Relaxed structures: Pm-3m LaB6(111) on Pm-3m SrHg(111)

1 cell of LaB6(111) on 1 of SrHg(111), with [01-1] along [10-1]; the film is strained by −4.8% and −4.8% in the plane and +3.9% along its normal. The learned potential PET-MAD placed the film on the substrate, for up to three pairs of terminations. DFT then relaxed up to 6 Å on each side of the interface, with the rest of the substrate held and the rest of the film rigid, and the same atoms of each slab alone.

The interface (30 B, 6 Hg, 5 La and 6 Sr atoms), relaxed in r2SCAN+rVV10:
47
Lattice="5.5842 0 0 -2.7921 4.8361 0 0 0 38.4" pbc="T T F"
Hg 0.003 3.227 6.791
Sr 2.797 1.614 7.661
Hg 0.002 0.001 8.801
Sr 0.002 3.225 10.033
Hg 2.791 1.616 11.079
Sr 0 0 12.249
Hg 0 3.224 13.389
Sr 2.788 1.615 14.493
Hg 5.577 0.006 15.668
Sr 0.011 3.22 16.939
Hg 2.82 1.599 17.759
Sr -2.783 4.834 18.981
B -0.003 2.297 20.716
B -0.81 3.7 20.733
B 0.809 3.7 20.718
La 2.79 1.621 21.28
B -0.006 1.007 21.712
B -1.932 4.348 21.719
B 1.924 4.348 21.713
B 0.853 0.511 23.168
B 4.717 0.506 23.166
B 2.788 3.854 23.168
La -0.001 3.234 23.626
B 1.922 1.128 24.241
B 3.649 1.121 24.241
B 2.791 2.62 24.242
B 2.78 0.626 25.672
B 1.931 2.126 25.672
B 3.655 2.114 25.672
La -0.004 0.011 26.223
B -0.843 2.727 26.739
B 0.854 2.763 26.735
B -0.022 4.213 26.737
B 0.001 2.245 28.185
B -0.863 3.723 28.184
B 0.849 3.732 28.186
La 2.791 1.625 28.742
B -0.002 0.991 29.234
B -1.947 4.353 29.233
B 1.936 4.357 29.236
B 0.837 0.494 30.703
B 4.747 0.494 30.708
B 2.789 3.878 30.705
La -0.003 3.232 31.129
B 1.999 1.163 31.573
B 3.584 1.167 31.576
B 2.79 2.539 31.58

The strained slab of Pm-3m LaB6(111) alone (30 B and 5 La atoms), relaxed in r2SCAN+rVV10:
35
Lattice="5.5842 0 0 -2.7921 4.8361 0 0 0 24" pbc="T T F"
B -0.003 2.315 6.557
B -0.799 3.695 6.565
B 0.794 3.694 6.557
La 2.787 1.624 7.066
B -0.005 0.996 7.487
B -1.939 4.354 7.496
B 1.935 4.355 7.488
B 0.855 0.514 8.942
B 4.715 0.509 8.944
B 2.787 3.852 8.943
La -0.007 3.237 9.482
B 1.918 1.128 10.032
B 3.651 1.121 10.032
B 2.789 2.625 10.032
B 2.779 0.627 11.461
B 1.927 2.129 11.461
B 3.654 2.116 11.461
La -0.005 0.013 12.015
B -0.844 2.728 12.531
B 0.853 2.764 12.527
B -0.023 4.215 12.529
B -0.001 2.247 13.977
B -0.864 3.725 13.976
B 0.848 3.733 13.978
La 2.79 1.626 14.534
B -0.003 0.993 15.026
B -1.948 4.354 15.025
B 1.934 4.359 15.028
B 0.836 0.495 16.495
B 4.746 0.495 16.5
B 2.788 3.879 16.497
La -0.004 3.233 16.921
B 1.998 1.164 17.365
B 3.583 1.169 17.369
B 2.788 2.54 17.372

The interface (30 B, 6 Hg, 5 La and 6 Sr atoms), relaxed in r2SCAN+rVV10:
47
Lattice="5.5842 0 0 -2.7921 4.8361 0 0 0 38.4" pbc="T T F"
Sr -2.787 4.835 6.702
Hg 0.003 3.221 7.87
Sr 2.797 1.611 9.048
Hg 0.002 0 10.108
Sr 0.003 3.223 11.299
Hg 2.792 1.612 12.427
Sr 0 0 13.567
Hg 0.028 3.228 14.698
Sr 2.821 1.623 15.809
Hg 0.046 0.012 16.99
Sr 0.052 3.249 18.1
Hg 2.858 1.625 19.087
B -0.777 2.832 20.833
B 0.863 2.833 20.84
B 0.046 4.257 20.823
La 0.047 0.083 21.234
B 2.839 0.693 21.851
B 1.971 2.194 21.851
B 3.702 2.194 21.851
B 1.977 1.195 23.292
B 3.698 1.199 23.295
B 2.834 2.689 23.294
La 0.044 3.305 23.706
B 0.907 0.576 24.363
B 4.769 0.583 24.366
B 2.833 3.925 24.364
B 0.052 1.08 25.797
B -1.89 4.415 25.797
B 1.97 4.428 25.798
La 2.837 1.697 26.35
B 0.064 2.329 26.862
B -0.815 3.781 26.866
B 0.882 3.813 26.864
B -0.811 2.809 28.312
B 0.901 2.818 28.313
B 0.038 4.296 28.311
La 0.047 0.083 28.869
B 2.833 0.714 29.36
B 1.986 2.19 29.363
B 3.686 2.184 29.361
B 1.998 1.211 30.832
B 3.675 1.209 30.83
B 2.838 2.66 30.835
La 0.042 3.306 31.256
B 0.838 0.541 31.707
B 4.835 0.538 31.7
B 2.84 4.003 31.704
